Relaxed structures from a DFT study of interstitial Si at the C core of the basal 30° Shockley partial in SiC (P63mc)

They can include metastable forms and reference structures, such as a clean host or a free molecule. Learned potentials proposed many of the starting structures, and made any amorphous part.

The defect in the dipole's cell (C448Si449), relaxed in r2SCAN:
897
Lattice="19.1785 -20.1684 -0.681 18.2296 20.1684 0.7312 0 0 12.3107" pbc="T T T"
C 19.071 -2.838 0.141
Si 15.537 -2.235 0.149
Si 20.832 -2.199 0.119
C 17.262 -17.956 0.196
Si 20.824 -17.33 0.201
C 20.909 -5.354 0.233
Si 19.12 -4.732 0.218
C 13.813 -2.948 0.205
C 24.44 -2.798 0.176
Si 26.214 -2.134 0.19
C 15.546 -15.433 0.286
C 20.878 -15.44 0.252
Si 19.105 -14.808 0.262
C 19.137 -12.914 0.291
C 24.491 -12.918 0.314
Si 15.582 -12.288 0.324
Si 20.92 -12.287 0.291
C 15.594 -10.405 0.323
C 20.933 -10.397 0.3
Si 17.374 -9.778 0.3
Si 22.714 -9.759 0.32
C 17.375 -7.89 0.279
C 22.712 -7.859 0.313
Si 15.599 -7.277 0.293
Si 20.926 -7.244 0.278
C 15.593 -5.404 0.259
Si 13.821 -4.8 0.28
Si 24.48 -4.694 0.271
C 13.803 -12.901 0.364
Si 26.281 -12.299 0.358
C 10.257 -10.382 0.431
C 26.285 -10.397 0.381
Si 12.037 -9.769 0.377
Si 28.07 -9.767 0.445
C 12.036 -7.885 0.359
Si 10.262 -7.264 0.429
Si 26.288 -7.209 0.387
C 10.264 -5.372 0.448
C 26.286 -5.298 0.354
Si 10.205 -2.376 0.4
C 28.069 -7.855 0.472
Si 8.471 -4.784 0.526
Si 29.897 -4.699 0.54
C 10.2 -0.524 0.456
C 31.674 -5.353 0.595
C 8.461 -2.912 0.592
C 29.941 -2.801 0.601
C 3.222 -2.838 0.682
Si 5.002 -2.212 0.676
Si 31.753 -2.192 0.69
C 5.084 -0.317 0.774
C 31.878 -0.296 0.839
Si 3.324 0.317 0.792
Si 8.587 0.274 0.763
Si 35.414 0.322 0.844
Si 30.141 0.346 0.91
C 3.414 2.208 0.882
C 8.805 2.145 1.003
C 30.2 2.245 1.024
Si 7.018 2.81 0.951
Si 33.733 2.846 0.963
C 7.067 4.702 0.999
Si 5.285 5.349 0.968
Si 28.479 2.976 1.139
Si 10.682 5.28 1.11
Si 32.013 5.377 1.069
C 10.684 7.201 1.117
C 12.466 4.599 1.212
C 28.488 4.833 1.161
Si 26.708 5.427 1.237
C 26.707 7.305 1.231
Si 12.466 7.842 1.19
Si 28.486 7.912 1.173
C 12.462 9.746 1.206
Si 24.927 10.409 1.232
C 24.932 12.294 1.234
Si 12.473 12.92 1.244
C 25.001 2.257 1.309
Si 12.476 2.641 1.276
C 17.863 4.722 1.339
C 23.183 4.758 1.314
Si 16.07 5.337 1.303
Si 21.404 5.375 1.331
C 16.049 7.236 1.267
C 21.384 7.268 1.302
Si 17.824 7.871 1.292
Si 23.153 7.902 1.281
C 17.816 9.762 1.287
C 23.15 9.783 1.267
Si 14.246 10.383 1.254
Si 19.594 10.399 1.291
C 14.253 12.285 1.279
C 19.603 12.293 1.304
Si 17.826 12.913 1.31
Si 23.159 12.917 1.279
C 17.852 14.804 1.345
C 23.178 14.801 1.316
Si 16.08 15.437 1.341
Si 21.411 15.436 1.35
Si 25.08 0.357 1.429
C 14.329 2.144 1.374
C 19.71 2.215 1.41
Si 17.917 2.831 1.402
Si 23.226 2.869 1.361
C 16.13 17.333 1.405
Si 17.918 17.965 1.426
C 13.021 -0.584 1.49
C 18.077 -0.326 1.547
C 23.352 -0.295 1.515
Si 14.543 0.254 1.515
Si 19.82 0.319 1.516
C 17.995 19.86 1.506
C 19.921 -17.957 1.726
Si 18.157 -17.328 1.743
C 16.416 -2.858 1.712
C 21.743 -2.822 1.682
Si 18.169 -2.213 1.667
Si 23.511 -2.179 1.679
C 18.207 -15.438 1.795
Si 16.44 -14.805 1.825
Si 21.779 -14.809 1.801
C 21.811 -12.911 1.829
Si 18.249 -12.291 1.834
C 18.263 -10.405 1.838
Si 20.041 -9.768 1.836
C 14.703 -7.886 1.844
C 20.039 -7.873 1.82
Si 18.258 -7.258 1.811
C 18.242 -5.371 1.77
C 23.59 -5.333 1.812
Si 16.459 -4.751 1.781
Si 21.793 -4.717 1.766
C 27.212 -2.719 1.81
Si 13.042 -2.346 1.782
Si 11.346 -0.625 1.772
C 16.467 -12.913 1.854
Si 12.922 -12.272 1.914
Si 23.598 -12.287 1.851
C 12.928 -10.394 1.907
C 23.608 -10.391 1.866
Si 14.705 -9.774 1.866
Si 25.392 -9.755 1.91
C 25.391 -7.845 1.916
Si 12.923 -7.268 1.885
Si 23.602 -7.228 1.856
C 12.921 -5.378 1.867
Si 27.196 -4.653 1.899
Si 9.366 -9.763 1.979
C 9.367 -7.881 1.97
Si 7.59 -7.268 2.038
Si 28.968 -7.224 2.029
C 28.979 -5.318 2.047
Si 11.151 -4.748 1.979
C 11.133 -2.77 2.013
C 7.599 -5.391 2.075
Si 5.835 -4.743 2.128
Si 29.054 -2.158 2.141
Si 32.582 -4.724 2.159
C 5.866 -2.85 2.199
C 32.631 -2.826 2.228
Si 2.345 -2.205 2.231
Si 7.643 -2.242 2.179
Si 34.429 -2.201 2.27
C 7.752 -0.35 2.319
C 2.415 -0.309 2.308
Si 0.66 0.321 2.325
Si 5.98 0.302 2.338
Si 27.638 0.555 2.344
C 34.515 -0.306 2.37
Si 32.758 0.33 2.404
Si 4.32 2.832 2.442
C 29.274 -0.291 2.454
C 6.095 2.191 2.462
C 32.84 2.221 2.497
C 4.377 4.723 2.493
Si 9.739 2.744 2.623
Si 31.088 2.864 2.565
C 9.769 4.654 2.624
C 31.121 4.753 2.614
Si 7.982 5.321 2.561
C 7.998 7.23 2.582
Si 9.787 7.847 2.645
C 27.62 2.374 2.702
Si 29.367 5.424 2.693
C 13.365 7.205 2.735
C 29.374 7.302 2.703
C 9.785 9.754 2.672
Si 11.568 10.388 2.736
Si 25.853 2.923 2.819
C 15.18 4.693 2.837
C 25.827 4.797 2.793
Si 13.377 5.289 2.756
Si 24.053 5.403 2.838
C 18.72 7.253 2.837
C 24.043 7.289 2.817
Si 15.146 7.851 2.792
Si 20.492 7.885 2.838
Si 25.817 7.912 2.776
C 15.139 9.749 2.797
C 20.485 9.772 2.828
C 25.816 9.788 2.762
Si 16.922 10.388 2.823
Si 22.261 10.407 2.811
C 11.57 12.297 2.767
C 16.93 12.287 2.843
C 22.268 12.297 2.819
Si 15.152 12.912 2.828
Si 20.494 12.917 2.845
C 11.563 2.13 2.89
C 17.037 2.199 2.948
C 22.361 2.233 2.919
Si 15.225 2.799 2.905
Si 20.58 2.849 2.936
C 20.527 4.738 2.88
Si 18.743 5.358 2.871
C 15.178 14.805 2.863
C 20.517 14.805 2.881
Si 18.748 15.437 2.895
C 26.059 -0.244 2.983
Si 22.457 0.338 3.033
C 18.793 17.331 2.955
C 15.445 -0.347 3.108
C 20.715 -0.311 3.075
Si 17.174 0.303 3.07
C 19.069 -2.838 3.222
Si 20.83 -2.199 3.199
C 17.261 -17.956 3.272
Si 20.819 -17.328 3.279
C 20.875 -15.438 3.331
Si 19.103 -14.807 3.34
C 15.591 -5.398 3.342
C 20.908 -5.355 3.313
Si 19.119 -4.732 3.297
Si 24.486 -4.687 3.348
C 24.457 -2.785 3.252
Si 15.537 -2.231 3.255
Si 26.242 -2.115 3.274
C 15.546 -15.433 3.363
C 13.803 -12.901 3.441
C 19.136 -12.913 3.369
C 24.491 -12.915 3.392
Si 15.583 -12.289 3.401
Si 20.92 -12.287 3.369
Si 26.282 -12.302 3.435
C 15.595 -10.405 3.399
C 20.932 -10.397 3.378
Si 17.374 -9.777 3.377
Si 22.714 -9.76 3.399
C 12.037 -7.889 3.435
C 17.374 -7.888 3.356
C 22.711 -7.86 3.391
Si 15.598 -7.274 3.373
Si 20.926 -7.244 3.357
C 26.288 -5.297 3.43
Si 13.82 -4.792 3.401
C 13.805 -2.926 3.366
C 10.256 -10.381 3.508
C 26.286 -10.399 3.458
Si 12.037 -9.771 3.453
Si 28.07 -9.767 3.522
C 28.069 -7.855 3.549
Si 10.26 -7.274 3.495
Si 26.289 -7.209 3.464
C 10.261 -5.392 3.51
Si 8.484 -4.771 3.611
Si 29.896 -4.7 3.623
C 31.674 -5.352 3.673
C 8.478 -2.892 3.694
C 29.938 -2.803 3.691
Si 10.218 -2.243 3.733
Si 11.489 0.333 3.653
C 3.211 -2.841 3.757
Si 4.985 -2.213 3.754
Si 31.748 -2.187 3.775
C 5.047 -0.318 3.841
C 31.858 -0.293 3.935
Si 3.302 0.319 3.861
Si 35.416 0.322 3.92
Si 8.515 0.284 3.969
Si 30.101 0.354 4.004
C 3.407 2.21 3.96
Si 7.001 2.821 4.037
Si 33.733 2.847 4.04
Si 5.282 5.354 4.047
C 8.773 2.157 4.101
C 30.203 2.243 4.108
C 7.062 4.709 4.08
Si 32.014 5.377 4.146
Si 28.473 2.933 4.226
C 28.484 4.808 4.242
Si 10.687 5.298 4.188
C 10.683 7.211 4.193
C 12.493 4.69 4.306
Si 26.71 5.421 4.315
C 16.047 7.237 4.343
C 26.708 7.302 4.308
Si 12.469 7.843 4.264
Si 28.485 7.913 4.251
C 12.463 9.746 4.282
C 23.149 9.782 4.344
Si 14.247 10.384 4.33
Si 24.926 10.407 4.31
C 24.93 12.289 4.312
Si 12.473 12.92 4.321
C 25.001 2.266 4.383
Si 12.537 2.806 4.383
Si 23.227 2.87 4.436
C 17.862 4.722 4.415
C 23.182 4.759 4.391
Si 16.07 5.338 4.377
Si 21.403 5.375 4.408
C 21.383 7.268 4.379
Si 17.824 7.871 4.369
Si 23.152 7.902 4.358
C 17.816 9.762 4.364
Si 19.595 10.399 4.368
C 14.253 12.287 4.356
C 19.603 12.293 4.382
Si 17.826 12.913 4.387
Si 23.158 12.914 4.356
C 17.852 14.804 4.422
C 23.173 14.798 4.393
Si 16.08 15.437 4.419
Si 21.407 15.435 4.427
C 10.084 -0.474 4.539
Si 25.119 0.374 4.49
C 14.346 2.182 4.457
C 19.71 2.216 4.488
Si 17.917 2.832 4.477
C 16.13 17.333 4.481
Si 17.918 17.964 4.503
C 18.075 -0.324 4.631
C 23.372 -0.286 4.576
Si 14.515 0.285 4.602
Si 19.818 0.32 4.596
C 17.995 19.86 4.583
Si 18.172 -2.212 4.75
C 19.918 -17.957 4.805
Si 18.155 -17.327 4.821
Si 21.795 -4.715 4.843
C 16.422 -2.856 4.8
C 21.747 -2.819 4.757
Si 23.516 -2.171 4.752
C 12.813 -0.391 4.752
C 18.206 -15.438 4.874
Si 16.439 -14.804 4.903
Si 21.775 -14.805 4.88
C 16.466 -12.912 4.933
C 21.81 -12.909 4.907
Si 18.248 -12.29 4.912
Si 23.599 -12.287 4.929
C 18.261 -10.404 4.916
C 23.609 -10.392 4.945
Si 14.709 -9.78 4.944
Si 20.04 -9.768 4.914
C 14.711 -7.898 4.922
C 20.038 -7.873 4.898
Si 18.257 -7.257 4.889
Si 23.603 -7.228 4.932
C 18.241 -5.371 4.85
C 23.591 -5.333 4.887
Si 16.46 -4.748 4.864
C 27.203 -2.729 4.891
Si 12.888 -2.276 4.88
Si 12.922 -12.272 4.991
C 12.929 -10.394 4.985
Si 25.393 -9.755 4.988
C 9.368 -7.879 5.048
C 25.392 -7.844 4.993
Si 12.934 -7.292 4.965
C 12.933 -5.429 4.951
Si 11.164 -4.827 5.045
Si 27.194 -4.656 4.977
Si 9.366 -9.762 5.057
Si 7.59 -7.267 5.113
Si 28.967 -7.226 5.107
C 7.594 -5.393 5.146
C 28.977 -5.322 5.126
C 11.174 -2.994 5.088
Si 5.827 -4.748 5.204
Si 32.583 -4.725 5.236
Si 29.025 -2.146 5.22
C 5.835 -2.862 5.275
C 32.636 -2.829 5.304
Si 2.343 -2.205 5.312
Si 7.588 -2.234 5.26
Si 34.431 -2.201 5.347
C 2.413 -0.309 5.391
C 7.557 -0.344 5.411
C 34.523 -0.306 5.446
Si 0.657 0.321 5.405
Si 5.882 0.316 5.423
C 29.164 -0.261 5.514
Si 32.771 0.332 5.473
C 6.072 2.202 5.542
Si 4.309 2.843 5.522
C 32.843 2.222 5.574
Si 31.093 2.866 5.64
C 4.372 4.73 5.571
Si 7.989 5.318 5.637
Si 9.773 2.743 5.691
C 9.784 4.655 5.698
C 31.122 4.755 5.691
C 8.002 7.228 5.66
Si 9.788 7.852 5.723
C 27.592 2.378 5.774
Si 13.394 5.332 5.848
Si 29.368 5.426 5.762
C 13.372 7.231 5.82
C 29.374 7.303 5.778
C 9.785 9.757 5.75
C 25.816 9.788 5.84
Si 11.569 10.389 5.813
C 11.571 12.298 5.844
C 11.624 2.136 5.904
Si 25.838 2.934 5.893
C 15.187 4.708 5.919
C 25.821 4.804 5.872
Si 18.743 5.358 5.949
Si 24.05 5.406 5.915
C 18.719 7.254 5.915
C 24.041 7.291 5.895
Si 15.152 7.862 5.872
Si 20.491 7.885 5.916
Si 25.816 7.912 5.853
C 15.143 9.756 5.875
C 20.485 9.772 5.905
Si 16.924 10.392 5.901
Si 22.261 10.407 5.889
C 16.932 12.289 5.92
C 22.269 12.296 5.898
Si 15.153 12.912 5.906
Si 20.494 12.917 5.923
C 15.179 14.805 5.941
C 25.954 -0.281 6.039
C 17.042 2.202 6.027
C 22.364 2.233 5.996
Si 15.241 2.816 5.99
Si 20.581 2.848 6.014
C 20.527 4.738 5.957
C 20.516 14.804 5.96
Si 18.747 15.437 5.973
C 18.791 17.331 6.034
C 10.187 -0.516 6.138
Si 17.165 0.305 6.145
Si 22.468 0.339 6.103
Si 27.594 0.559 6.137
C 15.421 -0.339 6.179
C 20.723 -0.31 6.151
Si 11.868 0.239 6.228
C 19.073 -2.837 6.301
C 24.441 -2.798 6.331
Si 15.518 -2.227 6.324
Si 20.834 -2.198 6.276
Si 26.215 -2.134 6.345
C 17.26 -17.956 6.352
Si 20.816 -17.326 6.358
C 15.546 -15.433 6.442
C 20.874 -15.437 6.408
Si 19.103 -14.806 6.418
C 19.135 -12.912 6.447
Si 20.919 -12.286 6.447
C 17.37 -7.884 6.435
Si 20.926 -7.244 6.434
C 15.58 -5.385 6.419
C 20.909 -5.354 6.39
Si 19.12 -4.731 6.376
Si 24.481 -4.694 6.426
C 13.773 -2.883 6.415
C 13.802 -12.902 6.52
C 24.494 -12.919 6.469
Si 15.582 -12.289 6.48
Si 26.284 -12.302 6.512
C 15.594 -10.406 6.479
C 20.932 -10.396 6.456
C 26.286 -10.399 6.535
Si 12.037 -9.774 6.533
Si 17.372 -9.775 6.456
Si 22.714 -9.759 6.476
C 12.035 -7.894 6.515
C 22.712 -7.859 6.468
Si 15.592 -7.267 6.45
Si 26.289 -7.209 6.542
C 26.287 -5.297 6.509
Si 13.802 -4.769 6.464
C 10.255 -10.384 6.586
Si 28.07 -9.766 6.6
C 28.069 -7.854 6.627
Si 10.257 -7.28 6.583
C 10.254 -5.408 6.598
Si 10.25 -2.328 6.591
Si 8.48 -4.778 6.68
Si 29.898 -4.699 6.696
C 8.481 -2.904 6.741
C 31.674 -5.352 6.75
C 3.209 -2.842 6.84
C 29.942 -2.801 6.756
Si 4.982 -2.213 6.837
Si 31.753 -2.191 6.845
C 5.026 -0.319 6.946
Si 8.614 0.253 6.873
C 31.879 -0.296 6.994
Si 3.292 0.32 6.956
Si 35.413 0.322 7
C 3.401 2.211 7.04
Si 30.142 0.346 7.065
Si 7.024 2.801 7.105
Si 33.732 2.847 7.119
Si 5.289 5.347 7.123
C 8.82 2.128 7.159
C 30.2 2.245 7.18
C 7.074 4.696 7.154
Si 32.012 5.377 7.225
Si 28.479 2.976 7.294
C 28.488 4.833 7.316
Si 10.692 5.303 7.264
C 10.686 7.216 7.27
Si 12.47 7.853 7.346
Si 28.485 7.91 7.328
Si 12.539 2.803 7.44
C 12.497 4.693 7.373
Si 26.708 5.426 7.392
C 16.049 7.242 7.423
C 26.706 7.304 7.386
Si 17.825 7.874 7.448
Si 23.152 7.902 7.436
C 12.464 9.753 7.362
C 17.817 9.764 7.442
C 23.15 9.783 7.423
Si 14.248 10.387 7.409
Si 19.595 10.399 7.446
Si 24.926 10.408 7.388
C 14.254 12.288 7.434
C 24.931 12.292 7.391
Si 12.473 12.921 7.399
Si 23.158 12.914 7.436
C 14.353 2.187 7.534
C 25.001 2.257 7.464
Si 23.226 2.869 7.517
C 17.863 4.723 7.495
C 23.182 4.758 7.469
Si 16.074 5.344 7.459
Si 21.403 5.375 7.486
C 21.383 7.268 7.457
C 19.603 12.293 7.46
Si 17.826 12.914 7.466
C 17.851 14.804 7.501
C 23.174 14.797 7.474
Si 16.079 15.437 7.497
Si 21.407 15.434 7.506
Si 25.081 0.357 7.584
C 19.709 2.216 7.566
Si 17.918 2.833 7.559
C 16.128 17.333 7.561
Si 17.916 17.964 7.583
C 12.781 -0.378 7.73
C 18.069 -0.323 7.703
C 23.354 -0.294 7.67
Si 14.518 0.292 7.691
Si 19.817 0.32 7.671
C 17.992 19.86 7.664
C 21.746 -2.822 7.837
Si 18.167 -2.212 7.823
Si 23.513 -2.179 7.834
C 19.918 -17.956 7.884
Si 18.156 -17.327 7.899
C 18.238 -5.368 7.926
Si 16.456 -4.744 7.938
Si 21.794 -4.717 7.921
C 16.412 -2.851 7.869
Si 12.873 -2.257 7.944
C 18.206 -15.438 7.951
Si 16.439 -14.804 7.981
Si 21.779 -14.809 7.955
C 16.467 -12.912 8.01
C 21.812 -12.911 7.984
Si 18.248 -12.29 7.99
Si 23.599 -12.288 8.005
C 18.261 -10.403 7.994
C 23.609 -10.392 8.021
Si 14.705 -9.774 8.021
Si 20.04 -9.767 7.991
C 14.701 -7.887 7.999
C 20.037 -7.872 7.975
Si 12.922 -7.272 8.038
Si 18.255 -7.255 7.967
Si 23.603 -7.228 8.011
C 12.911 -5.39 8.021
C 23.591 -5.333 7.968
C 27.212 -2.719 7.966
Si 12.922 -12.273 8.07
C 12.928 -10.397 8.063
Si 9.364 -9.766 8.136
Si 25.393 -9.755 8.064
C 9.364 -7.887 8.129
C 25.392 -7.845 8.07
Si 11.136 -4.762 8.118
Si 27.196 -4.652 8.054
C 11.112 -2.858 8.143
Si 7.592 -7.264 8.194
Si 28.968 -7.224 8.185
C 7.602 -5.386 8.229
C 28.979 -5.318 8.203
Si 5.837 -4.742 8.281
Si 32.581 -4.724 8.314
C 5.867 -2.85 8.348
Si 7.646 -2.238 8.316
Si 29.054 -2.158 8.297
C 32.631 -2.826 8.384
Si 2.34 -2.205 8.391
Si 34.428 -2.201 8.426
C 7.736 -0.35 8.419
C 2.404 -0.31 8.476
C 34.515 -0.306 8.527
Si 0.654 0.321 8.487
Si 5.977 0.3 8.469
Si 27.639 0.555 8.499
C 29.275 -0.291 8.609
Si 32.758 0.33 8.56
C 6.094 2.189 8.61
Si 4.321 2.831 8.593
C 4.378 4.723 8.646
C 32.84 2.221 8.653
Si 31.088 2.864 8.721
Si 7.99 5.318 8.713
C 8.002 7.229 8.737
Si 9.776 2.739 8.753
C 9.784 4.655 8.77
C 31.121 4.753 8.769
Si 29.367 5.423 8.848
Si 9.788 7.853 8.8
C 9.785 9.757 8.828
C 11.631 2.161 8.946
C 27.621 2.374 8.857
C 25.827 4.797 8.949
Si 13.389 5.329 8.927
C 13.371 7.229 8.899
C 29.374 7.301 8.859
Si 25.816 7.91 8.932
C 25.815 9.786 8.918
Si 11.569 10.39 8.893
C 11.571 12.298 8.923
Si 25.853 2.923 8.974
C 15.185 4.709 8.998
C 20.527 4.738 9.035
Si 18.743 5.359 9.028
Si 24.053 5.402 8.993
C 18.719 7.254 8.993
C 24.042 7.288 8.972
Si 15.151 7.862 8.951
Si 20.492 7.886 8.994
C 15.143 9.756 8.954
C 20.485 9.773 8.983
Si 16.924 10.392 8.979
Si 22.261 10.407 8.968
C 16.931 12.289 8.998
C 22.268 12.296 8.976
Si 15.152 12.913 8.984
Si 20.494 12.917 9.001
C 15.178 14.806 9.019
C 20.516 14.804 9.038
C 26.06 -0.243 9.139
C 17.039 2.203 9.108
C 22.361 2.234 9.074
Si 15.235 2.817 9.076
Si 20.58 2.849 9.092
Si 18.747 15.436 9.051
C 18.79 17.331 9.113
C 20.718 -0.311 9.226
Si 11.873 0.275 9.162
Si 17.163 0.306 9.222
Si 22.458 0.338 9.187
C 15.415 -0.336 9.257
C 17.261 -17.956 9.429
Si 20.823 -17.329 9.434
C 19.073 -2.838 9.373
C 24.458 -2.785 9.408
Si 15.513 -2.226 9.396
Si 20.832 -2.198 9.352
Si 26.243 -2.115 9.429
C 15.546 -15.433 9.519
C 20.877 -15.439 9.485
Si 19.105 -14.808 9.495
C 19.136 -12.913 9.523
C 24.491 -12.916 9.546
Si 20.92 -12.287 9.524
C 20.933 -10.397 9.533
Si 17.372 -9.775 9.533
C 17.369 -7.884 9.512
C 22.711 -7.86 9.546
Si 15.591 -7.267 9.527
Si 20.926 -7.244 9.512
C 15.578 -5.386 9.493
C 20.909 -5.355 9.467
Si 13.801 -4.765 9.533
Si 19.12 -4.732 9.451
Si 24.487 -4.687 9.504
C 13.767 -2.881 9.478
C 13.803 -12.901 9.598
Si 15.583 -12.288 9.557
Si 26.282 -12.3 9.589
C 15.594 -10.405 9.555
C 26.286 -10.398 9.612
Si 12.036 -9.773 9.608
Si 22.714 -9.76 9.553
C 12.034 -7.893 9.587
Si 26.289 -7.209 9.619
C 26.289 -5.298 9.585
C 10.255 -10.382 9.666
Si 28.07 -9.767 9.678
C 28.069 -7.855 9.705
Si 10.258 -7.274 9.652
C 10.259 -5.399 9.667
Si 10.274 -2.229 9.736
C 31.673 -5.352 9.829
Si 8.495 -4.757 9.76
Si 29.896 -4.7 9.778
C 8.509 -2.867 9.831
C 29.937 -2.803 9.847
C 3.218 -2.839 9.913
Si 4.996 -2.211 9.904
Si 31.748 -2.187 9.93
C 10.32 -0.349 9.901
C 5.072 -0.318 9.993
Si 3.318 0.318 10.018
Si 8.621 0.294 9.98
C 31.858 -0.293 10.09
Si 35.415 0.322 10.078
C 3.413 2.208 10.114
Si 30.101 0.354 10.16
C 8.788 2.17 10.224
Si 7.013 2.818 10.175
Si 33.733 2.847 10.196
C 7.065 4.709 10.229
Si 5.285 5.353 10.199
C 30.202 2.243 10.264
Si 10.684 5.304 10.34
Si 32.013 5.377 10.302
C 10.682 7.215 10.347
Si 28.473 2.933 10.381
C 28.484 4.808 10.398
Si 12.468 7.845 10.427
Si 28.484 7.913 10.407
C 12.463 9.748 10.441
C 25.001 2.266 10.538
Si 12.512 2.801 10.501
C 12.487 4.689 10.45
C 23.182 4.759 10.546
Si 16.07 5.341 10.54
Si 26.71 5.421 10.47
C 16.048 7.239 10.502
C 21.383 7.268 10.534
C 26.707 7.302 10.464
Si 17.824 7.872 10.526
Si 23.152 7.902 10.513
C 17.816 9.763 10.52
C 23.15 9.783 10.5
Si 14.247 10.385 10.487
Si 19.595 10.399 10.524
Si 24.926 10.408 10.465
C 14.253 12.287 10.512
C 19.603 12.293 10.538
C 24.931 12.291 10.467
Si 12.473 12.921 10.478
Si 17.826 12.913 10.544
Si 23.159 12.916 10.512
C 23.176 14.8 10.549
Si 25.12 0.374 10.645
C 14.336 2.188 10.616
C 19.71 2.217 10.644
Si 17.917 2.833 10.638
Si 23.227 2.87 10.592
C 17.862 4.724 10.573
Si 21.403 5.376 10.563
C 17.852 14.804 10.579
Si 16.08 15.437 10.575
Si 21.41 15.436 10.582
C 16.13 17.332 10.638
C 12.812 -0.382 10.736
C 23.372 -0.286 10.73
Si 19.821 0.321 10.744
Si 17.918 17.964 10.661
C 17.994 19.86 10.744
C 18.081 -0.325 10.772
Si 14.513 0.291 10.789
C 16.423 -2.859 10.934
C 21.747 -2.819 10.912
Si 18.172 -2.212 10.895
Si 23.516 -2.171 10.907
C 19.923 -17.958 10.96
Si 18.158 -17.329 10.976
C 18.208 -15.439 11.029
Si 21.779 -14.808 11.034
Si 18.257 -7.258 11.044
C 18.241 -5.372 11.002
C 23.592 -5.333 11.042
Si 16.46 -4.749 11.011
Si 21.795 -4.715 10.998
C 27.203 -2.729 11.047
Si 12.892 -2.247 11.022
Si 16.44 -14.805 11.058
C 16.467 -12.912 11.088
C 21.811 -12.911 11.062
Si 12.922 -12.271 11.147
Si 18.249 -12.291 11.067
Si 23.599 -12.287 11.083
C 12.928 -10.393 11.141
C 18.262 -10.405 11.07
C 23.609 -10.392 11.099
Si 14.708 -9.778 11.098
Si 20.041 -9.768 11.069
Si 25.393 -9.755 11.142
C 14.707 -7.895 11.076
C 20.038 -7.874 11.052
C 25.392 -7.844 11.148
Si 12.928 -7.287 11.111
Si 23.603 -7.228 11.087
C 12.923 -5.421 11.088
Si 27.193 -4.656 11.132
Si 9.367 -9.759 11.215
C 9.37 -7.873 11.209
Si 11.159 -4.797 11.184
C 11.155 -2.936 11.209
Si 7.592 -7.264 11.266
Si 28.967 -7.226 11.263
C 7.6 -5.387 11.297
C 28.977 -5.322 11.282
Si 5.835 -4.742 11.357
Si 32.583 -4.725 11.391
C 5.858 -2.852 11.423
Si 7.623 -2.225 11.388
Si 29.025 -2.146 11.376
C 32.636 -2.829 11.459
Si 2.35 -2.205 11.466
Si 34.431 -2.202 11.503
C 2.428 -0.31 11.547
C 7.692 -0.333 11.503
Si 5.962 0.31 11.548
Si 11.291 0.257 11.539
C 34.522 -0.306 11.602
Si 0.665 0.32 11.562
Si 32.77 0.332 11.629
C 29.163 -0.261 11.67
C 6.094 2.198 11.688
C 32.843 2.222 11.73
Si 4.322 2.835 11.672
C 4.377 4.726 11.724
Si 9.724 2.779 11.816
Si 31.092 2.866 11.795
C 9.762 4.675 11.848
C 31.122 4.755 11.846
Si 7.977 5.329 11.791
C 7.995 7.234 11.815
C 11.512 2.11 11.946
C 27.592 2.378 11.93
Si 29.368 5.426 11.917
C 29.375 7.303 11.933
Si 9.786 7.848 11.88
C 9.785 9.754 11.907
Si 25.838 2.934 12.049
C 25.821 4.804 12.028
Si 13.377 5.296 12.012
C 13.365 7.21 11.982
C 24.042 7.291 12.05
Si 15.147 7.853 12.03
Si 25.817 7.912 12.009
C 15.14 9.75 12.031
C 25.818 9.79 11.995
Si 11.568 10.388 11.971
Si 22.261 10.407 12.045
C 11.57 12.297 12.001
C 15.181 4.7 12.078
C 20.528 4.738 12.113
Si 18.744 5.358 12.106
Si 24.05 5.406 12.071
C 18.72 7.254 12.071
Si 20.492 7.886 12.072
C 20.485 9.773 12.061
Si 16.922 10.389 12.057
C 16.93 12.287 12.076
C 22.269 12.297 12.053
Si 15.152 12.911 12.062
Si 20.495 12.918 12.079
C 15.179 14.804 12.097
C 20.518 14.806 12.115
Si 18.749 15.437 12.129
C 25.954 -0.281 12.195
C 17.038 2.201 12.184
C 22.365 2.233 12.151
Si 15.225 2.807 12.153
Si 20.582 2.848 12.169
C 18.796 17.332 12.189
C 15.468 -0.349 12.315
C 20.722 -0.311 12.303
Si 17.184 0.304 12.291
Si 22.468 0.338 12.257
Si 27.593 0.559 12.293
